Relaxed crystal structures

Ta2Au2N (P-3m1), relaxed in r2SCAN:
{"group": "P-3m1", "cell": {"a": 3.155, "c": 8.869}, "sites": [["N", "1a", 0, 0, 0], ["Ta", "2d", "1/3", "2/3", 0.1294], ["Au", "2d", "2/3", "1/3", 0.371]]}

Pd2Ta5N4 (P63/mmc), relaxed in r2SCAN:
{"group": "P6_3/mmc", "cell": {"a": 2.925, "c": 36.326}, "sites": [["Ta", "2c", "1/3", "2/3", 0.25], ["N", "4f", "2/3", "1/3", 0.2103], ["Ta", "4f", "1/3", "2/3", 0.1704], ["N", "4f", "2/3", "1/3", 0.1313], ["Ta", "4f", "1/3", "2/3", 0.0907], ["Pd", "4f", "2/3", "1/3", 0.0319]]}

Pd2Ta5N4 (P63/mmc), no spin, relaxed in r2SCAN:
{"group": "P6_3/mmc", "cell": {"a": 2.921, "c": 36.552}, "sites": [["Ta", "2c", "1/3", "2/3", 0.25], ["N", "4e", 0, 0, 0.2105], ["Ta", "4f", "1/3", "2/3", 0.1709], ["N", "4e", 0, 0, 0.132], ["Ta", "4f", "1/3", "2/3", 0.0915], ["Pd", "4f", "2/3", "1/3", 0.0315]]}

Ta3Au4N2 (P63/mmc), relaxed in r2SCAN:
{"group": "P6_3/mmc", "cell": {"a": 2.954, "c": 34.674}, "sites": [["Ta", "2c", "1/3", "2/3", 0.25], ["N", "4e", 0, 0, 0.2088], ["Ta", "4f", "1/3", "2/3", 0.1669], ["Au", "4e", 0, 0, 0.1025], ["Au", "4f", "2/3", "1/3", 0.0343]]}

Ta10PdAu9N8 (Pmm2), relaxed in r2SCAN:
{"group": "Pmm2", "cell": {"a": 2.943, "b": 25.416, "c": 5.091}, "sites": [["Ta", "1a", 0, 0, 0], ["Ta", "1c", 0.5, 0, 0.5], ["Ta", "2g", 0, 0.1135, 0], ["Ta", "2h", 0.5, 0.1135, 0.5], ["Ta", "2g", 0, 0.2269, 0.0003], ["Ta", "2h", 0.5, 0.227, 0.5], ["N", "2g", 0, 0.0567, 0.3334], ["N", "2h", 0.5, 0.0567, 0.8334], ["N", "2g", 0, 0.1696, 0.3335], ["N", "2h", 0.5, 0.1696, 0.8334], ["Au", "2g", 0, 0.3154, 0.3342], ["Au", "2h", 0.5, 0.315, 0.8339], ["Au", "2g", 0, 0.4085, 0.6713], ["Au", "2h", 0.5, 0.4094, 0.1672], ["Pd", "1b", 0, 0.5, 0.0048], ["Au", "1d", 0.5, 0.5, 0.505]]}

PdAu9Ta12N10 (Pmm2), relaxed in r2SCAN:
{"group": "Pmm2", "cell": {"a": 2.942, "b": 28.301, "c": 5.091}, "sites": [["Ta", "2g", 0, 0.0509, 0], ["Ta", "2h", 0.5, 0.0509, 0.5], ["Ta", "2g", 0, 0.1529, 0], ["Ta", "2h", 0.5, 0.1529, 0.5], ["Ta", "2g", 0, 0.2547, 0.0001], ["Ta", "2h", 0.5, 0.2548, 0.4999], ["N", "1a", 0, 0, 0.3334], ["N", "1c", 0.5, 0, 0.8334], ["N", "2g", 0, 0.1019, 0.3334], ["N", "2h", 0.5, 0.1019, 0.8334], ["N", "2g", 0, 0.2033, 0.3334], ["N", "2h", 0.5, 0.2033, 0.8334], ["Au", "2g", 0, 0.3342, 0.3337], ["Au", "2h", 0.5, 0.3339, 0.8334], ["Au", "2g", 0, 0.4178, 0.6693], ["Au", "2h", 0.5, 0.4186, 0.1651], ["Pd", "1b", 0, 0.5, 0.0003], ["Au", "1d", 0.5, 0.5, 0.5011]]}

PdAu9Ta12N10 (Pm), relaxed in r2SCAN:
{"group": "Pm", "cell": {"a": 5.09, "b": 2.939, "c": 28.362, "beta": 90.01}, "sites": [["Ta", "1a", 0, 0, 0.0508], ["Ta", "1b", 0.5, 0.5, 0.0508], ["Ta", "1a", -0.0001, 0, 0.1526], ["Ta", "1b", 0.5002, 0.5, 0.1526], ["Ta", "1a", 0.0013, 0, 0.2543], ["Ta", "1b", 0.499, 0.5, 0.2545], ["Ta", "1a", -0.0001, 0, 0.9491], ["Ta", "1b", 0.4999, 0.5, 0.9492], ["Ta", "1a", -0.0003, 0, 0.8474], ["Ta", "1b", 0.4997, 0.5, 0.8474], ["Ta", "1a", -0.0004, 0, 0.7457], ["Ta", "1b", 0.4994, 0.5, 0.7457], ["N", "1a", 0.3333, 0, -0.0001], ["N", "1b", 0.8333, 0.5, -0.0001], ["N", "1a", 0.3334, 0, 0.1015], ["N", "1b", 0.8334, 0.5, 0.1015], ["N", "1a", 0.3333, 0, 0.2027], ["N", "1b", 0.8337, 0.5, 0.2026], ["N", "1a", 0.3331, 0, 0.8983], ["N", "1b", 0.8331, 0.5, 0.8983], ["N", "1a", 0.333, 0, 0.797], ["N", "1b", 0.8329, 0.5, 0.797], ["Pd", "1a", 0.3333, 0, 0.3302], ["Au", "1b", 0.8337, 0.5, 0.3326], ["Au", "1a", 0.664, 0, 0.4149], ["Au", "1b", 0.1684, 0.5, 0.4144], ["Au", "1a", -0.0003, 0, 0.4989], ["Au", "1b", 0.4988, 0.5, 0.4986], ["Au", "1a", 0.6662, 0, 0.5825], ["Au", "1b", 0.1662, 0.5, 0.5827], ["Au", "1a", 0.3328, 0, 0.6665], ["Au", "1b", 0.8326, 0.5, 0.6666]]}
